Computed properties of Ca2Zn3In (Cm)

The starting structure is a guess, made by putting other elements into another crystal's structure, and relaxing or resizing it with learned potentials.

The geometry is from r2SCAN (our DFT code, 500 eV cutoff) under symmetry constraints. Values from PBEsol (our DFT code) and the machine-learned potential MACE-MPA-0 follow a separate relaxation.

Computing times, on virtual CPUs of a shared AMD EPYC server
Method | k-points | One run
r2SCAN (our DFT code) | 9×9×7 | 2.4 min on 1 CPU
r2SCAN (VASP) | 9×9×7 | not given
PBEsol (our DFT code) | 9×9×7 | 91 s on 1 CPU
r2SCAN+D3(BJ)-ATM (our DFT code) | 9×9×7 | 98 s on 1 CPU
HSE06 (our DFT code) | 9×9×7 | 2.5 min on 8 CPUs
HSEsol (our DFT code) | 9×9×7 | 2.2 min on 8 CPUs
MACE-MPA-0 | n/a | under 1 s on 1 CPU
One run is the wall time to compute the 6-atom cell from scratch, at fixed geometry with those k-points, plus any analysis of its bands, orbitals and charges, which differs between methods.

The density of states is a broadened average over interpolated bands, and can be 20% or more from the value at the Fermi level itself.

The crystal is monoclinic (Cm). Its primitive cell in fractional coordinates:
a, b, c = 5.82, 5.82, 7.408 Å; α, β, γ = 128.44°, 128.44°, 46.3°
Ca 0.9979 0.9979 0.9986
Ca 0.9058 0.9058 0.4019
Zn 0.6275 0.6275 0.8148
Zn 0.6027 0.6027 0.4001
Zn 0.2875 0.2875 0.9829
In 0.2885 0.2885 0.594

Property | Method and value
Formation energy (eV/atom) | r2SCAN gives −0.382, PBEsol gives −0.336, MACE-MPA-0 gives −0.336
Volume per atom (Å³) | r2SCAN gives 22.28, PBEsol gives 21.64, MACE-MPA-0 gives 22.85
Bulk modulus (GPa) | PBEsol gives 51, MACE-MPA-0 gives 41
Density of states at E_F (states/eV per atom) | r2SCAN gives 0.44, PBEsol gives 0.48
Shear modulus (GPa) | PBEsol gives 29, MACE-MPA-0 gives 22
Debye temperature from elasticity (K) | PBEsol gives 287, MACE-MPA-0 gives 252
Highest phonon at Γ (cm⁻¹) | PBEsol gives 197, MACE-MPA-0 gives 164

It has no band gap in r2SCAN. It has none in HSE06 or HSEsol either.

At 0 K, PBEsol finds no imaginary vibration at the zone centre.